Relaxed structures: P-4m2 InGaAs2(001) [zincblende (100)] on Fm-3m MgSe(100)

8 cells of InGaAs2(001) on 9 of MgSe(100), with [110] along [011]; the film is strained by −1.0% and −1.0% in the plane and +1.0% along its normal. The learned potential PET-MAD placed the film on the substrate, for up to three pairs of terminations. DFT then relaxed up to 6 Å on each side of the interface, with the rest of the substrate held and the rest of the film rigid, and the same atoms of each slab alone.

The strained slab of P-4m2 InGaAs2(001) [zincblende (100)] alone (64 As, 32 Ga and 32 In atoms), relaxed in r2SCAN+rVV10:
128
Lattice="11.5633 0 0 0 11.5633 0 0 0 34.56" pbc="T T F"
Ga 0.95 4.833 6.53
Ga 6.732 4.833 6.53
Ga 0.95 10.614 6.53
Ga 6.732 10.614 6.53
As 2.568 0.67 6.583
As 8.35 0.67 6.584
As 5.114 3.215 6.583
As 10.895 3.215 6.584
As 2.568 6.451 6.584
As 8.35 6.452 6.583
As 5.113 8.996 6.583
As 10.895 8.996 6.584
In 0.95 1.942 8.299
In 6.731 1.942 8.299
In 3.841 4.833 8.299
In 9.622 4.833 8.299
In 0.949 7.724 8.299
In 6.731 7.723 8.299
In 3.841 10.614 8.299
In 9.622 10.614 8.299
As 5.286 0.496 9.925
As 11.068 0.496 9.924
As 2.397 3.386 9.924
As 8.178 3.385 9.925
As 5.286 6.277 9.924
As 11.068 6.277 9.924
As 2.397 9.167 9.924
As 8.178 9.167 9.925
Ga 3.842 1.941 11.293
Ga 9.624 1.941 11.293
Ga 0.951 4.831 11.293
Ga 6.733 4.831 11.293
Ga 3.842 7.722 11.293
Ga 9.624 7.722 11.293
Ga 0.951 10.613 11.293
Ga 6.733 10.613 11.293
As 2.397 0.495 12.67
As 8.178 0.495 12.67
As 5.287 3.386 12.67
As 11.069 3.386 12.67
As 2.397 6.277 12.67
As 8.178 6.277 12.67
As 5.287 9.168 12.67
As 11.069 9.168 12.67
In 0.951 1.941 14.288
In 6.733 1.941 14.288
In 3.842 4.831 14.288
In 9.624 4.831 14.288
In 0.951 7.722 14.288
In 6.733 7.722 14.288
In 3.842 10.613 14.288
In 9.624 10.613 14.288
As 5.287 0.495 15.905
As 11.069 0.495 15.905
As 2.397 3.386 15.905
As 8.178 3.386 15.905
As 5.287 6.277 15.905
As 11.069 6.277 15.905
As 2.397 9.168 15.905
As 8.178 9.168 15.905
Ga 3.842 1.941 17.282
Ga 9.624 1.941 17.282
Ga 0.951 4.831 17.282
Ga 6.733 4.831 17.282
Ga 3.842 7.722 17.282
Ga 9.624 7.722 17.282
Ga 0.951 10.613 17.282
Ga 6.733 10.613 17.282
As 2.397 0.495 18.658
As 8.178 0.495 18.658
As 5.287 3.386 18.658
As 11.069 3.386 18.658
As 2.397 6.277 18.658
As 8.178 6.277 18.658
As 5.287 9.168 18.658
As 11.069 9.168 18.658
In 0.951 1.941 20.276
In 6.733 1.941 20.276
In 3.842 4.831 20.276
In 9.624 4.831 20.276
In 0.951 7.722 20.276
In 6.733 7.722 20.276
In 3.842 10.613 20.276
In 9.624 10.613 20.276
As 5.287 0.495 21.894
As 11.069 0.495 21.894
As 2.397 3.386 21.894
As 8.178 3.386 21.894
As 5.287 6.277 21.894
As 11.069 6.277 21.894
As 2.397 9.168 21.894
As 8.178 9.168 21.894
Ga 3.842 1.941 23.27
Ga 9.624 1.941 23.27
Ga 0.951 4.831 23.27
Ga 6.733 4.831 23.27
Ga 3.842 7.722 23.27
Ga 9.624 7.722 23.27
Ga 0.951 10.613 23.27
Ga 6.733 10.613 23.27
As 2.395 0.496 24.634
As 8.176 0.496 24.634
As 5.288 3.388 24.634
As 11.07 3.388 24.634
As 2.395 6.278 24.634
As 8.176 6.278 24.634
As 5.288 9.169 24.634
As 11.07 9.169 24.634
In 0.95 1.939 26.272
In 6.731 1.939 26.272
In 3.84 4.83 26.269
In 9.622 4.83 26.269
In 0.95 7.721 26.272
In 6.731 7.721 26.272
In 3.84 10.611 26.269
In 9.622 10.611 26.269
As 5.462 0.316 27.974
As 11.244 0.316 27.974
Ga 3.837 1.937 28.013
Ga 9.619 1.937 28.013
As 2.218 3.563 27.974
As 7.999 3.563 27.974
As 5.462 6.097 27.974
As 11.244 6.097 27.974
Ga 3.837 7.719 28.013
Ga 9.619 7.719 28.013
As 2.218 9.345 27.974
As 7.999 9.345 27.974

The interface (64 As, 32 Ga, 32 In, 63 Mg and 63 Se atoms), relaxed in r2SCAN+rVV10:
254
Lattice="11.5633 0 0 0 11.5633 0 0 0 56" pbc="T T F"
Se 1.933 1.92 7.508
Se 5.788 1.92 7.508
Se 9.642 1.92 7.508
Se 1.933 5.774 7.508
Se 5.788 5.774 7.508
Se 9.642 5.774 7.508
Se 1.933 9.629 7.508
Se 5.788 9.629 7.508
Se 9.642 9.629 7.508
Mg 0.005 3.851 7.721
Mg 3.86 3.851 7.721
Mg 7.714 3.851 7.721
Mg 0.005 7.705 7.721
Mg 3.86 7.705 7.721
Mg 7.714 7.705 7.721
Mg 0.005 11.559 7.721
Mg 3.86 11.559 7.721
Mg 7.714 11.559 7.721
Mg 1.928 1.928 10.245
Mg 5.783 1.928 10.245
Mg 9.637 1.928 10.245
Mg 1.928 5.783 10.245
Mg 5.783 5.783 10.245
Mg 9.637 5.783 10.245
Mg 1.928 9.637 10.245
Mg 5.783 9.637 10.245
Mg 9.637 9.637 10.245
Se 3.853 3.852 10.351
Se 7.707 3.852 10.351
Se 11.562 3.852 10.351
Se 3.853 7.706 10.351
Se 7.707 7.706 10.351
Se 11.562 7.706 10.351
Se 3.853 11.561 10.351
Se 7.707 11.561 10.351
Se 11.562 11.561 10.351
Mg 0 0 13.039
Mg 3.854 0 13.039
Mg 7.709 0 13.039
Se 1.927 1.927 13.039
Se 5.782 1.927 13.039
Se 9.636 1.927 13.039
Mg 0 3.854 13.039
Mg 3.854 3.854 13.039
Mg 7.709 3.854 13.039
Se 1.927 5.782 13.039
Se 5.782 5.782 13.039
Se 9.636 5.782 13.039
Mg 0 7.709 13.039
Mg 3.854 7.709 13.039
Mg 7.709 7.709 13.039
Se 1.927 9.636 13.039
Se 5.782 9.636 13.039
Se 9.636 9.636 13.039
Se 0 0 15.765
Se 3.854 0 15.765
Se 7.709 0 15.765
Mg 1.927 1.927 15.765
Mg 5.782 1.927 15.765
Mg 9.636 1.927 15.765
Se 0 3.854 15.765
Se 3.854 3.854 15.765
Se 7.709 3.854 15.765
Mg 1.927 5.782 15.765
Mg 5.782 5.782 15.765
Mg 9.636 5.782 15.765
Se 0 7.709 15.765
Se 3.854 7.709 15.765
Se 7.709 7.709 15.765
Mg 1.927 9.636 15.765
Mg 5.782 9.636 15.765
Mg 9.636 9.636 15.765
Mg 0 0 18.49
Mg 3.854 0 18.49
Mg 7.709 0 18.49
Se 1.927 1.927 18.49
Se 5.782 1.927 18.49
Se 9.636 1.927 18.49
Mg 0 3.854 18.49
Mg 3.854 3.854 18.49
Mg 7.709 3.854 18.49
Se 1.927 5.782 18.49
Se 5.782 5.782 18.49
Se 9.636 5.782 18.49
Mg 0 7.709 18.49
Mg 3.854 7.709 18.49
Mg 7.709 7.709 18.49
Se 1.927 9.636 18.49
Se 5.782 9.636 18.49
Se 9.636 9.636 18.49
Se 7.725 0.012 21.242
Mg 9.658 1.899 21.217
Se 7.742 3.822 21.15
Se 11.55 3.833 21.244
Se 3.852 3.852 21.174
Mg 5.779 5.779 21.185
Se 0.012 7.725 21.243
Se 3.821 7.742 21.151
Se 7.71 7.711 21.163
Mg 1.899 9.659 21.217
Se 3.834 11.55 21.245
Mg 1.939 1.938 21.255
Mg 5.76 1.924 21.263
Mg 1.924 5.761 21.263
Mg 9.641 5.801 21.26
Mg 5.8 9.642 21.26
Mg 9.629 9.628 21.264
Se 0.001 0.002 21.36
Mg 7.653 3.912 23.713
Mg 3.911 7.653 23.715
Se 5.785 5.785 23.826
Mg 7.639 7.639 23.845
Mg 7.622 0.013 23.947
Mg 3.933 3.933 23.894
Mg 11.539 3.941 23.942
Mg 3.942 11.539 23.947
Se 1.981 1.981 24.006
Se 5.783 1.969 23.961
Se 1.969 5.782 23.962
Se 9.592 5.78 23.961
Mg 0.013 7.622 23.953
Se 5.781 9.591 23.962
Se 9.581 9.581 24.007
Se 9.634 1.923 24.109
Se 1.922 9.635 24.106
Mg 0.003 0.005 24.263
In 8.907 2.572 26.78
In 2.737 2.746 26.786
In 8.717 8.729 26.81
In 2.562 8.917 26.78
As 4.496 4.505 27.139
As 6.959 6.971 27.163
As 6.997 1.025 27.295
As 10.439 4.491 27.303
As 1.012 7.008 27.293
As 4.479 10.452 27.299
As 1.046 1.058 27.464
As 10.401 10.415 27.496
Ga 5.743 2.82 28.643
Ga 2.808 5.753 28.641
Ga 8.646 5.729 28.659
Ga 5.717 8.659 28.658
Ga 11.512 2.848 28.855
Ga 11.505 8.628 28.868
Ga 2.837 11.523 28.854
Ga 8.616 11.518 28.87
As 4.303 1.45 30.147
As 1.437 4.315 30.147
As 7.181 4.282 30.071
As 4.269 7.193 30.07
As 10.05 1.42 30.216
As 10.019 7.163 30.158
As 7.15 10.031 30.159
As 1.408 10.062 30.215
In 2.836 2.849 31.761
In 8.618 2.849 31.761
In 5.727 5.739 31.761
In 11.509 5.739 31.761
In 2.836 8.63 31.761
In 8.618 8.63 31.761
In 5.727 11.521 31.761
In 11.509 11.521 31.761
As 1.391 1.403 33.379
As 7.173 1.403 33.379
As 4.282 4.294 33.379
As 10.063 4.294 33.379
As 1.391 7.185 33.379
As 7.173 7.185 33.379
As 4.282 10.075 33.379
As 10.063 10.075 33.379
Ga 5.727 2.849 34.755
Ga 11.509 2.849 34.755
Ga 2.836 5.739 34.755
Ga 8.618 5.739 34.755
Ga 5.727 8.63 34.755
Ga 11.509 8.63 34.755
Ga 2.836 11.521 34.755
Ga 8.618 11.521 34.755
As 4.282 1.403 36.132
As 10.063 1.403 36.132
As 1.391 4.294 36.132
As 7.173 4.294 36.132
As 4.282 7.185 36.132
As 10.063 7.185 36.132
As 1.391 10.075 36.132
As 7.173 10.075 36.132
In 2.836 2.849 37.749
In 8.618 2.849 37.749
In 5.727 5.739 37.749
In 11.509 5.739 37.749
In 2.836 8.63 37.749
In 8.618 8.63 37.749
In 5.727 11.521 37.749
In 11.509 11.521 37.749
As 1.391 1.403 39.367
As 7.173 1.403 39.367
As 4.282 4.294 39.367
As 10.063 4.294 39.367
As 1.391 7.185 39.367
As 7.173 7.185 39.367
As 4.282 10.075 39.367
As 10.063 10.075 39.367
Ga 5.727 2.849 40.743
Ga 11.509 2.849 40.743
Ga 2.836 5.739 40.743
Ga 8.618 5.739 40.743
Ga 5.727 8.63 40.743
Ga 11.509 8.63 40.743
Ga 2.836 11.521 40.743
Ga 8.618 11.521 40.743
As 4.282 1.403 42.12
As 10.063 1.403 42.12
As 1.391 4.294 42.12
As 7.173 4.294 42.12
As 4.282 7.185 42.12
As 10.063 7.185 42.12
As 1.391 10.075 42.12
As 7.173 10.075 42.12
In 2.836 2.849 43.738
In 8.618 2.849 43.738
In 5.727 5.739 43.738
In 11.509 5.739 43.738
In 2.836 8.63 43.738
In 8.618 8.63 43.738
In 5.727 11.521 43.738
In 11.509 11.521 43.738
As 1.383 1.392 45.344
As 7.165 1.392 45.344
As 4.294 4.303 45.347
As 10.076 4.303 45.347
As 1.383 7.174 45.344
As 7.165 7.174 45.344
As 4.294 10.085 45.347
As 10.076 10.085 45.347
Ga 5.726 2.842 46.755
Ga 11.508 2.842 46.755
Ga 2.836 5.738 46.757
Ga 8.618 5.738 46.757
Ga 5.726 8.623 46.755
Ga 11.508 8.623 46.755
Ga 2.836 11.52 46.757
Ga 8.618 11.52 46.757
As 3.987 1.697 48.215
As 9.768 1.697 48.215
As 1.686 3.996 48.214
As 7.467 3.996 48.214
As 3.987 7.479 48.215
As 9.768 7.479 48.215
As 1.686 9.778 48.214
As 7.467 9.778 48.214
In 5.717 5.727 48.482
In 11.499 5.727 48.482
In 5.717 11.509 48.482
In 11.499 11.509 48.482

The strained slab of P-4m2 InGaAs2(001) [zincblende (100)] alone (64 As, 32 Ga and 32 In atoms), relaxed in r2SCAN+rVV10:
128
Lattice="11.5633 0 0 0 11.5633 0 0 0 34.56" pbc="T T F"
In 2.831 2.844 6.487
In 8.612 2.845 6.489
In 2.83 8.627 6.488
In 8.612 8.626 6.487
As 1.096 1.11 6.82
As 6.877 1.11 6.823
As 4.565 4.58 6.82
As 10.347 4.58 6.823
As 1.095 6.893 6.821
As 6.877 6.892 6.82
As 4.565 10.362 6.821
As 10.347 10.361 6.819
Ga 5.72 2.845 8.285
Ga 11.503 2.844 8.285
Ga 2.83 5.735 8.285
Ga 8.61 5.736 8.285
Ga 5.72 8.626 8.285
Ga 11.502 8.627 8.285
Ga 2.829 11.517 8.285
Ga 8.612 11.516 8.285
As 4.268 1.406 9.685
As 10.049 1.406 9.686
As 1.393 4.281 9.685
As 7.174 4.281 9.685
As 4.267 7.188 9.685
As 10.049 7.188 9.685
As 1.393 10.063 9.685
As 7.174 10.063 9.685
In 2.829 2.842 11.297
In 8.61 2.842 11.297
In 5.719 5.733 11.297
In 11.501 5.733 11.297
In 2.829 8.624 11.297
In 8.61 8.624 11.297
In 5.719 11.515 11.297
In 11.501 11.515 11.297
As 1.383 1.397 12.915
As 7.165 1.397 12.915
As 4.274 4.287 12.915
As 10.056 4.287 12.915
As 1.383 7.178 12.915
As 7.165 7.178 12.915
As 4.274 10.069 12.915
As 10.056 10.069 12.915
Ga 5.719 2.842 14.291
Ga 11.501 2.842 14.291
Ga 2.829 5.733 14.291
Ga 8.61 5.733 14.291
Ga 5.719 8.624 14.291
Ga 11.501 8.624 14.291
Ga 2.829 11.515 14.291
Ga 8.61 11.515 14.291
As 4.274 1.397 15.667
As 10.056 1.397 15.667
As 1.383 4.287 15.667
As 7.165 4.287 15.667
As 4.274 7.178 15.667
As 10.056 7.178 15.667
As 1.383 10.069 15.667
As 7.165 10.069 15.667
In 2.829 2.842 17.285
In 8.61 2.842 17.285
In 5.719 5.733 17.285
In 11.501 5.733 17.285
In 2.829 8.624 17.285
In 8.61 8.624 17.285
In 5.719 11.515 17.285
In 11.501 11.515 17.285
As 1.383 1.397 18.903
As 7.165 1.397 18.903
As 4.274 4.287 18.903
As 10.056 4.287 18.903
As 1.383 7.178 18.903
As 7.165 7.178 18.903
As 4.274 10.069 18.903
As 10.056 10.069 18.903
Ga 5.719 2.842 20.279
Ga 11.501 2.842 20.279
Ga 2.829 5.733 20.279
Ga 8.61 5.733 20.279
Ga 5.719 8.624 20.279
Ga 11.501 8.624 20.279
Ga 2.829 11.515 20.279
Ga 8.61 11.515 20.279
As 4.274 1.397 21.656
As 10.056 1.397 21.656
As 1.383 4.287 21.656
As 7.165 4.287 21.656
As 4.274 7.178 21.656
As 10.056 7.178 21.656
As 1.383 10.069 21.656
As 7.165 10.069 21.656
In 2.829 2.842 23.274
In 8.61 2.842 23.274
In 5.719 5.733 23.274
In 11.501 5.733 23.274
In 2.829 8.624 23.274
In 8.61 8.624 23.274
In 5.719 11.515 23.274
In 11.501 11.515 23.274
As 1.376 1.385 24.88
As 7.157 1.385 24.88
As 4.287 4.297 24.883
As 10.068 4.297 24.883
As 1.376 7.167 24.88
As 7.157 7.167 24.88
As 4.287 10.079 24.883
As 10.068 10.079 24.883
Ga 5.718 2.835 26.291
Ga 11.5 2.835 26.291
Ga 2.828 5.731 26.293
Ga 8.61 5.731 26.293
Ga 5.718 8.617 26.291
Ga 11.5 8.617 26.291
Ga 2.828 11.513 26.293
Ga 8.61 11.513 26.293
As 3.979 1.691 27.752
As 9.761 1.691 27.752
As 1.678 3.99 27.75
As 7.46 3.99 27.75
As 3.979 7.473 27.752
As 9.761 7.473 27.752
As 1.678 9.771 27.75
As 7.46 9.771 27.75
In 5.709 5.721 28.018
In 11.491 5.721 28.018
In 5.709 11.503 28.018
In 11.491 11.503 28.018
